Relaxed structures from a DFT study of Nb at the (10-11)[1-210] symmetric tilt grain boundary in hcp Ru

They can include metastable forms and reference structures, such as a clean host or a free molecule. Learned potentials proposed many of the starting structures, and made any amorphous part.

A slab (NbRu139), relaxed in r2SCAN with the first 20 atoms held:
140
Lattice="6.7603 -4.8633 0 6.7603 4.8633 0 0 0 39.89" pbc="T T F"
Ru 7.432 -4.081 17.035
Ru 3.376 0.782 17.035
Ru 6.08 0.782 17.035
Ru 8.784 0.782 17.035
Ru 11.488 0.782 17.035
Ru 6.08 -2.662 18.92
Ru 8.784 -2.662 18.92
Ru 2.024 -0.418 18.92
Ru 4.728 -0.418 18.92
Ru 7.432 -0.418 18.92
Ru 10.136 -0.418 18.92
Ru 12.84 -0.418 18.92
Ru 4.728 2.201 18.92
Ru 7.432 2.201 18.92
Ru 10.136 2.201 18.92
Ru 7.432 -4.086 20.806
Ru 3.376 0.777 20.806
Ru 6.08 0.777 20.806
Ru 8.784 0.777 20.806
Ru 11.488 0.777 20.806
Ru 2.024 -0.717 6.502
Ru 4.728 -0.717 6.502
Ru 7.432 -0.717 6.502
Ru 10.136 -0.717 6.502
Ru 6.08 4.146 6.502
Ru 4.727 -3.374 6.782
Ru 7.431 -3.374 6.782
Ru 3.375 1.489 6.782
Ru 6.079 1.489 6.782
Ru 8.783 1.489 6.782
Ru 3.375 -1.839 8.439
Ru 6.079 -1.839 8.439
Ru 8.783 -1.839 8.439
Ru 4.727 3.024 8.439
Ru 7.431 3.024 8.439
Ru 2.022 0.398 8.764
Ru 4.726 0.398 8.764
Ru 7.43 0.398 8.764
Ru 10.134 0.398 8.764
Ru 12.838 0.398 8.764
Ru 4.727 -2.984 10.514
Ru 7.431 -2.984 10.514
Ru 3.375 1.879 10.514
Ru 6.079 1.879 10.514
Ru 8.783 1.879 10.514
Ru 3.376 -0.74 10.853
Ru 6.08 -0.74 10.853
Ru 8.784 -0.74 10.853
Ru 11.488 -0.74 10.853
Ru 7.432 4.123 10.853
Ru 6.08 -4.108 12.552
Ru 2.023 0.755 12.552
Ru 4.728 0.755 12.552
Ru 7.432 0.756 12.552
Ru 10.136 0.755 12.552
Ru 4.727 -1.864 12.903
Ru 7.432 -1.864 12.903
Ru 10.136 -1.864 12.903
Ru 6.079 2.999 12.903
Ru 8.784 2.999 12.903
Ru 0.671 -0.38 14.626
Ru 3.376 -0.38 14.626
Ru 6.08 -0.38 14.626
Ru 8.784 -0.38 14.626
Ru 11.488 -0.38 14.626
Ru 6.08 -2.996 14.941
Ru 8.784 -2.996 14.941
Ru 4.728 1.867 14.941
Ru 7.432 1.867 14.942
Ru 10.136 1.867 14.941
Ru 4.727 -1.507 16.642
Ru 7.431 -1.507 16.642
Ru 10.136 -1.507 16.642
Ru 6.079 3.356 16.642
Ru 8.784 3.356 16.642
Ru 4.728 -1.509 21.198
Ru 7.432 -1.51 21.198
Ru 10.135 -1.509 21.198
Ru 6.08 3.355 21.198
Ru 8.784 3.355 21.198
Ru 6.082 -3 22.895
Ru 8.783 -3 22.895
Ru 4.729 1.864 22.897
Ru 7.432 1.864 22.897
Ru 10.136 1.864 22.898
Ru 0.672 -0.384 23.218
Ru 3.375 -0.381 23.218
Ru 6.079 -0.383 23.219
Ru 8.784 -0.383 23.219
Ru 11.489 -0.381 23.218
Ru 4.726 -1.868 24.94
Ru 7.432 -1.869 24.944
Ru 10.138 -1.868 24.94
Ru 6.08 2.993 24.939
Ru 8.784 2.993 24.939
Ru 6.078 -4.111 25.284
Ru 2.025 0.753 25.284
Ru 4.728 0.752 25.281
Ru 7.432 0.751 25.285
Ru 10.135 0.752 25.281
Ru 3.381 -0.74 26.991
Ru 6.084 -0.735 26.98
Ru 8.78 -0.735 26.98
Ru 11.483 -0.74 26.991
Ru 7.432 4.117 26.999
Ru 4.732 -2.988 27.333
Ru 7.432 -2.986 27.348
Ru 3.372 1.875 27.333
Ru 6.079 1.875 27.34
Ru 8.784 1.875 27.34
Ru 2.031 0.37 29.026
Ru 12.833 0.369 29.026
Ru 4.723 0.388 29.05
Ru 7.432 0.366 29.052
Ru 10.142 0.389 29.05
Ru 3.375 -1.867 29.388
Ru 6.062 -1.846 29.37
Ru 8.801 -1.846 29.37
Ru 4.728 2.996 29.389
Ru 7.431 3.005 29.386
Ru 6.086 1.508 31.134
Ru 8.776 1.508 31.134
Ru 4.7 -3.355 31.157
Nb 7.431 -3.351 31.187
Ru 3.402 1.508 31.157
Ru 2.043 -0.744 31.462
Ru 4.743 -0.747 31.47
Ru 7.432 -0.691 31.476
Ru 10.121 -0.746 31.47
Ru 6.061 4.119 31.462
Ru 3.373 -2.27 33.139
Ru 4.731 2.593 33.139
Ru 7.432 2.632 33.115
Ru 6.042 -2.255 33.179
Ru 8.821 -2.255 33.179
Ru 3.38 0.387 33.405
Ru 6.092 0.402 33.407
Ru 8.774 0.402 33.406
Ru 11.486 0.387 33.405
Ru 0.673 0.376 33.454
